Relaxed crystal structures

Sn2SbSe2I3 (Cmcm), relaxed in r2SCAN+rVV10:
{"group": "Cmcm", "cell": {"a": 4.338, "b": 14.167, "c": 16.615}, "sites": [["Sn", "8f", 0, 0.1251, 0.5171], ["Sb", "4c", 0, 0.2042, 0.25], ["Se", "8f", 0, 0.2746, 0.0856], ["I", "8f", 0, 0.5657, 0.1357], ["I", "4c", 0, 0.8514, 0.25]]}

KBa3SnSb (R3m), relaxed in r2SCAN+rVV10:
{"group": "R3m", "cell": {"a": 5.88, "c": 28.679}, "sites": [["Sn", "3a", 0, 0, 0], ["Sb", "3a", 0, 0, 0.5044], ["K", "3a", 0, 0, 0.1268], ["Ba", "3a", 0, 0, 0.3802], ["Ba", "3a", 0, 0, 0.6285], ["Ba", "3a", 0, 0, 0.8736]]}

Ba5SnSbI3 (Cm), relaxed in r2SCAN+rVV10:
{"group": "Cm", "cell": {"a": 15.898, "b": 7.051, "c": 11.379, "beta": 135.34}, "sites": [["Sn", "2a", 0, 0, 0], ["Sb", "2a", 0.415, 0, 0.2295], ["I", "2a", 0.819, 0, 0.4251], ["I", "2a", 0.204, 0, 0.6112], ["I", "2a", 0.5956, 0, 0.7985], ["Ba", "2a", 0.5015, 0, 0.0236], ["Ba", "2a", 0.9106, 0, 0.199], ["Ba", "2a", 0.2923, 0, 0.3776], ["Ba", "2a", 0.7096, 0, 0.6156], ["Ba", "2a", 0.1204, 0, 0.8498]]}

Ba4SnSbI (Imma), relaxed in r2SCAN+rVV10:
{"group": "Imma", "cell": {"a": 10.128, "b": 10.748, "c": 14.527}, "sites": [["Sn", "4a", 0, 0, 0], ["Sb", "4d", 0.25, 0.25, 0.75], ["I", "4e", 0, 0.25, 0.3643], ["Ba", "8h", 0, 0.9645, 0.2341], ["Ba", "8i", 0.2145, 0.25, 0.9866]]}

Ba2Sn (P42/mnm), relaxed in r2SCAN+rVV10:
{"group": "P4_2/mnm", "cell": {"a": 7.724, "c": 5.757}, "sites": [["Sn", "2a", 0, 0, 0], ["Ba", "4f", 0.3158, 0.3158, 0]]}

KSnSbI6 (P312), relaxed in r2SCAN+rVV10:
{"group": "P312", "cell": {"a": 7.89, "c": 7.411}, "sites": [["K", "1a", 0, 0, 0], ["Sn", "1d", "1/3", "2/3", 0.5], ["Sb", "1f", "2/3", "1/3", 0.5], ["I", "6l", 0.3713, 0.0128, 0.2559]]}

Ra5SnSbI3 (Cm), relaxed in r2SCAN+rVV10:
{"group": "Cm", "cell": {"a": 16.389, "b": 7.266, "c": 11.759, "beta": 135.32}, "sites": [["Sn", "2a", 0, 0, 0], ["Sb", "2a", 0.4161, 0, 0.2317], ["I", "2a", 0.8203, 0, 0.427], ["I", "2a", 0.2034, 0, 0.6109], ["I", "2a", 0.5955, 0, 0.7975], ["Ra", "2a", 0.5011, 0, 0.0252], ["Ra", "2a", 0.9109, 0, 0.1978], ["Ra", "2a", 0.2915, 0, 0.3759], ["Ra", "2a", 0.7105, 0, 0.6166], ["Ra", "2a", 0.1216, 0, 0.8532]]}
